Relaxed surfaces of Ga2ZnGeN4 (Pmn21)

Miller indices refer to the conventional cell with roughly a = 6.4 Å, b = 5.5 Å, c = 5.2 Å. A slab's termination, or an adsorbate's site, needn't be the most stable one. Unless it was free, the lattice is the bulk crystal's, which may come from another functional.

A (110) slab (12 Ga, 6 Ge, 24 N and 6 Zn atoms), relaxed in r2SCAN+rVV10:
48
Lattice="5.1842 0 0 0 8.4153 0 0 0 25.6993" pbc="T T F"
N 0.585 1.883 7.012
Zn 2.477 1.7 7.16
N 3.265 8.367 7.37
Ga 5.066 0.252 7.532
N 0.672 4.756 8.093
Ge 0.038 3.05 8.298
Ga 2.494 4.737 8.308
N 3.345 3.072 8.392
N 0.745 7.738 8.959
Ge 2.607 7.798 8.965
N 3.262 6.093 9.345
Ga 0.014 6.01 9.366
N 0.647 2.468 10.014
Ga 2.593 2.351 10.093
N 3.151 0.516 10.374
Zn 0.013 0.588 10.436
Zn 2.596 5.412 11.179
N 0.559 5.453 11.18
Ga 0.012 3.597 11.443
N 3.244 3.513 11.511
N 0.652 8.315 12.227
Ga 2.598 8.381 12.15
Ge 0.006 6.6 12.53
N 3.327 6.646 12.592
N 0.734 2.908 13.107
Ge 2.598 2.953 13.169
Ga 0.006 1.172 13.549
N 3.244 1.238 13.473
N 0.652 6.041 14.188
Ga 2.604 5.957 14.256
Zn 0.004 4.142 14.52
N 3.151 4.101 14.519
Zn 2.605 0.55 15.263
N 0.559 0.622 15.326
Ga 0.001 7.202 15.606
N 3.239 7.086 15.685
Ga 2.606 3.543 16.334
N 0.67 3.461 16.355
Ge 0.014 1.756 16.735
N 3.337 1.815 16.741
N 0.753 6.481 17.307
Ga 5.086 4.816 17.391
Ge 2.63 6.503 17.401
N 3.264 4.797 17.606
Ga 2.474 0.886 18.167
N 0.673 1.187 18.33
Zn 5.069 7.853 18.539
N 3.178 7.67 18.687

A (230) slab (28 Ga, 14 Ge, 56 N and 14 Zn atoms), relaxed in r2SCAN+rVV10:
112
Lattice="5.1842 0 0 0 22.0773 0 0 0 26.6125" pbc="T T F"
N 3.274 0.412 6.989
N 0.597 2.372 7.029
Zn 2.486 2.154 7.144
Ga 5.067 0.674 7.197
N 0.77 21.534 8.388
Ge 2.642 21.536 8.407
Ge 0.041 3.278 8.504
N 3.258 19.836 8.529
N 3.35 3.285 8.603
N 0.677 4.992 8.639
N 3.27 8.669 8.618
N 0.585 10.632 8.616
Zn 2.476 10.421 8.726
Ga 2.499 4.932 8.844
Ga 5.072 8.93 8.832
Ga 5.049 19.945 8.781
N 3.149 0.392 10.032
Zn 2.598 18.8 10.039
Zn 0.007 0.475 10.126
Ga 2.601 2.237 10.127
N 0.651 2.378 10.078
Ga 0.019 5.977 10.128
N 3.266 6.065 10.123
N 0.749 7.754 10.062
Ge 2.611 7.809 10.078
Ge 0.038 11.54 10.096
N 3.344 11.547 10.193
N 0.665 13.262 10.199
N 3.24 16.944 10.187
N 0.586 18.885 10.204
Ga 2.488 13.199 10.406
Ga 5.036 17.143 10.397
N 0.742 16.027 11.622
Ge 2.605 16.094 11.649
N 3.248 3.118 11.745
Ga 0.016 3.215 11.699
N 3.155 8.662 11.676
Ga 2.594 10.516 11.726
N 0.648 10.652 11.673
Ga 0.006 14.237 11.697
N 3.253 14.339 11.684
N 0.662 21.512 11.747
Ga 2.618 21.58 11.669
Zn 2.601 5.044 11.792
N 0.564 5.087 11.802
Zn 0.02 8.719 11.755
N 3.333 19.793 11.815
Ge 5.183 19.788 11.784
N 3.248 0.505 13.23
N 0.739 2.217 13.199
Ga 0.01 0.433 13.298
Ge 2.604 2.248 13.264
Ge 0.012 5.959 13.348
Ga 2.602 7.775 13.315
N 3.251 11.396 13.342
Ga 0.026 11.484 13.306
Zn 2.587 13.324 13.325
N 3.142 16.914 13.251
Zn 5.179 16.961 13.287
Ga 2.618 18.801 13.307
N 0.659 18.889 13.27
N 3.332 5.991 13.414
N 0.656 7.703 13.383
N 0.55 13.371 13.362
N 3.156 3.121 14.81
Zn 0.009 3.164 14.82
N 0.74 10.492 14.798
Ge 2.591 10.497 14.829
Ga 2.608 4.993 14.914
N 0.656 5.09 14.867
Ga 0.025 8.705 14.944
N 3.254 8.773 14.866
N 0.661 15.946 14.928
Ga 2.598 16.048 14.916
N 3.24 19.633 14.939
Ga 0.002 19.769 14.886
N 0.563 21.623 14.936
Zn 2.612 21.566 14.857
Ge 0.013 14.191 14.964
N 3.334 14.258 14.991
Ga 2.444 13.142 16.215
Ga 5.08 17.086 16.206
N 3.178 11.4 16.408
N 0.648 13.341 16.425
N 3.257 17.023 16.413
N 0.752 18.738 16.419
Ge 0.019 0.398 16.535
N 0.674 2.143 16.489
Ga 2.611 2.23 16.484
N 3.243 5.83 16.534
Ga 0.009 5.971 16.486
Zn 2.599 7.733 16.487
Ge 2.63 18.745 16.517
N 3.341 0.454 16.551
N 0.557 7.816 16.58
Zn 0.006 11.485 16.573
Ga 5.091 3.276 17.769
Ga 2.457 10.34 17.832
Ga 2.479 21.355 17.78
Zn 5.068 19.864 17.886
N 3.269 3.216 17.974
N 0.758 4.923 18.01
N 3.177 19.653 17.996
N 0.678 21.616 17.994
Ge 2.633 4.93 18.109
N 0.665 10.449 18.083
Ge 0.05 8.749 18.205
N 3.362 8.751 18.224
Ga 2.475 7.534 19.415
Zn 5.078 6.054 19.468
N 3.189 5.836 19.584
N 0.682 7.796 19.624

A (010) slab (8 Ga, 4 Ge, 16 N and 4 Zn atoms), relaxed in r2SCAN+rVV10:
32
Lattice="5.1842 0 0 0 6.3896 0 0 0 23.0685" pbc="T T F"
N 3.252 1.53 7.008
N 3.252 4.86 7.008
Ga 5.042 1.582 7.274
Ga 5.042 4.808 7.274
N 0.769 0 7.744
Ge 2.641 0 7.763
Zn 2.601 3.195 7.788
N 0.592 3.195 7.972
N 3.146 0 9.627
Zn 5.179 0 9.755
Ge 0.001 3.195 9.791
N 3.338 3.195 9.825
Ga 2.614 1.588 10.586
N 0.664 1.687 10.625
N 0.664 4.703 10.625
Ga 2.614 4.802 10.586
N 3.256 1.508 12.443
N 3.256 4.881 12.443
Ga 0.022 1.607 12.482
Ga 0.022 4.783 12.482
N 0.746 0 13.243
Ge 2.593 0 13.277
Zn 2.587 3.195 13.313
N 0.554 3.195 13.442
N 3.184 0 15.097
Zn 0.009 0 15.28
Ge 0.049 3.195 15.305
N 3.361 3.195 15.325
Ga 2.45 1.613 15.794
Ga 2.45 4.776 15.794
N 0.66 1.665 16.061
N 0.66 4.724 16.061

A (120) slab (20 Ga, 10 Ge, 40 N and 10 Zn atoms), relaxed in r2SCAN+rVV10:
80
Lattice="5.1842 0 0 0 13.9032 0 0 0 27.3541" pbc="T T F"
N 3.271 0.688 6.979
Ga 5.064 0.923 7.217
N 0.593 2.632 7.244
Zn 2.482 2.4 7.333
N 3.256 11.775 8.211
N 0.767 13.477 8.256
Ge 2.639 13.478 8.276
Ga 5.049 11.849 8.47
Ge 0.036 3.366 8.811
N 3.345 3.365 8.91
N 0.671 5.056 9.147
Ga 2.494 4.972 9.345
N 3.247 8.712 9.561
Zn 2.598 10.566 9.588
Ga 5.044 8.878 9.794
N 0.586 10.636 9.763
N 3.147 0.323 9.995
Zn 0.005 0.391 10.095
Ga 2.597 2.143 10.3
N 0.647 2.29 10.269
Ga 0.01 5.852 10.744
N 3.258 5.951 10.749
N 0.746 7.635 10.888
Ge 2.609 7.696 10.912
Ge 0.002 11.357 11.434
N 3.335 11.365 11.47
Ga 2.615 13.153 11.514
N 0.661 13.078 11.585
N 3.243 2.831 12.011
Ga 0.011 2.93 11.975
Zn 2.597 4.737 12.283
N 0.559 4.778 12.298
N 3.149 8.345 12.596
Zn 0.004 8.375 12.689
Ga 2.613 10.206 12.822
N 0.663 10.301 12.802
N 3.245 0.065 13.181
Ga 0.006 13.883 13.24
N 0.735 1.766 13.349
Ge 2.598 1.791 13.416
Ge 0.006 5.459 13.938
N 3.327 5.485 14.005
Ga 2.599 7.271 14.114
N 0.653 7.185 14.173
Ga 0.021 10.948 14.533
N 3.255 10.853 14.552
Zn 2.596 12.779 14.665
N 0.557 12.809 14.758
Zn 0.005 2.513 15.071
N 3.151 2.472 15.056
N 0.651 4.42 15.343
Ga 2.603 4.321 15.379
Ga 0.023 8.001 15.84
N 3.253 8.076 15.769
N 0.743 9.789 15.884
Ge 2.594 9.796 15.92
Ge 0.017 13.458 16.442
N 3.338 13.519 16.466
N 0.666 1.3 16.605
Ga 2.602 1.399 16.61
N 3.239 4.961 17.085
Ga 0.004 5.107 17.054
Zn 2.597 6.859 17.259
N 0.555 6.928 17.359
N 3.178 10.518 17.591
Ga 2.452 12.276 17.56
Zn 0.006 10.588 17.767
N 0.655 12.442 17.793
Ga 5.086 2.278 18.009
N 3.263 2.195 18.207
N 0.753 3.886 18.444
Ge 2.628 3.885 18.543
Ga 2.457 9.305 18.884
Ge 0.047 7.676 19.078
N 3.359 7.677 19.098
N 0.664 9.379 19.143
Zn 5.074 4.851 20.021
N 3.185 4.619 20.11
Ga 2.472 6.327 20.137
N 0.679 6.563 20.375

A (100) slab (8 Ga, 4 Ge, 16 N and 4 Zn atoms), relaxed in r2SCAN+rVV10 with the first 16 atoms held:
32
Lattice="5.1842 0 0 0 5.4764 0 0 0 25.2149" pbc="T T F"
N 3.236 3.65 10.165
Ga 2.59 1.819 10.253
Ga 5.182 3.658 10.263
N 0.644 1.826 10.351
Ge 5.181 0.94 11.855
N 3.316 1.01 11.855
N 0.555 4.639 11.855
Zn 2.595 4.578 11.855
N 0.644 1.826 13.36
Ga 5.182 3.658 13.448
Ga 2.59 1.819 13.458
N 3.236 3.65 13.546
N 3.147 0.837 15.05
Zn 0.003 0.898 15.05
N 0.723 4.466 15.05
Ge 2.589 4.537 15.05
N 0.644 1.763 6.903
N 3.262 3.62 7.17
Ga 2.421 1.936 7.253
Ga 5.099 3.402 7.267
N 3.158 0.823 8.644
Zn 0.006 0.87 8.579
N 0.731 4.466 8.647
Ge 2.598 4.532 8.633
N 3.245 3.65 16.557
Ga 2.61 1.835 16.683
Ga 5.183 3.647 16.688
N 0.672 1.847 16.771
Ge 5.053 0.733 17.989
Zn 2.485 4.726 18.092
N 3.331 0.987 18.226
N 0.585 4.608 18.246

A (110) slab (20 Ga, 10 Ge, 40 N and 10 Zn atoms), relaxed in r2SCAN+rVV10 with the first 32 atoms held:
80
Lattice="5.1842 0 0 0 8.4153 0 0 0 34.0156" pbc="T T F"
N 0.723 2.906 13.122
Ge 2.589 2.952 13.176
N 3.236 1.233 13.482
Ga 5.182 1.164 13.551
N 0.644 6.036 14.175
Ga 2.59 5.957 14.234
N 3.147 4.109 14.525
Zn 0.003 4.148 14.571
N 0.555 0.593 15.333
Zn 2.595 0.554 15.286
Ga 5.182 7.161 15.624
N 3.236 7.082 15.682
Ga 2.59 3.538 16.306
N 0.644 3.469 16.376
Ge 5.181 1.75 16.682
N 3.316 1.796 16.735
N 0.723 6.47 17.28
Ge 2.589 6.516 17.334
N 3.236 4.797 17.64
Ga 5.182 4.728 17.709
N 0.644 1.184 18.334
Ga 2.59 1.105 18.392
Zn 0.003 7.712 18.729
N 3.147 7.672 18.683
Zn 2.595 4.117 19.444
N 0.555 4.157 19.491
N 3.236 2.23 19.84
Ga 5.182 2.309 19.782
N 0.644 7.032 20.534
Ga 2.59 7.102 20.465
Ge 5.181 5.314 20.84
N 3.316 5.36 20.894
N 0.58 1.883 7.018
Zn 2.472 1.701 7.165
N 3.259 8.367 7.371
Ga 5.061 0.251 7.535
N 0.666 4.755 8.093
Ge 0.032 3.05 8.304
Ga 2.488 4.738 8.308
N 3.339 3.073 8.398
N 0.739 7.737 8.962
Ge 2.6 7.799 8.966
N 3.256 6.093 9.345
Ga 0.008 6.008 9.366
N 0.641 2.469 10.021
Ga 2.587 2.354 10.099
N 3.145 0.518 10.376
Zn 0.007 0.589 10.438
Zn 2.588 5.41 11.176
N 0.552 5.45 11.178
N 3.237 3.514 11.52
Ga 0.007 3.595 11.457
N 0.645 8.314 12.228
Ga 2.59 8.386 12.152
Ge 5.183 6.598 12.526
N 3.32 6.649 12.587
N 0.728 1.617 21.429
Ge 2.591 1.668 21.49
N 3.237 8.367 21.788
Ga 5.183 8.295 21.864
N 0.645 4.752 22.495
Ga 2.599 4.671 22.559
N 3.144 2.816 22.838
Zn 5.18 2.855 22.84
N 0.553 7.748 23.64
Zn 2.599 7.677 23.578
Ga 5.179 5.912 23.917
N 3.233 5.797 23.994
Ga 2.6 2.258 24.65
N 0.664 2.173 24.67
Ge 0.008 0.467 25.049
N 3.331 0.528 25.054
N 0.747 5.193 25.617
Ga 5.08 3.528 25.708
Ge 2.625 5.216 25.712
N 3.258 3.51 25.922
Ga 2.469 8.015 26.481
N 0.667 8.314 26.645
Zn 5.064 6.565 26.85
N 3.173 6.383 26.997
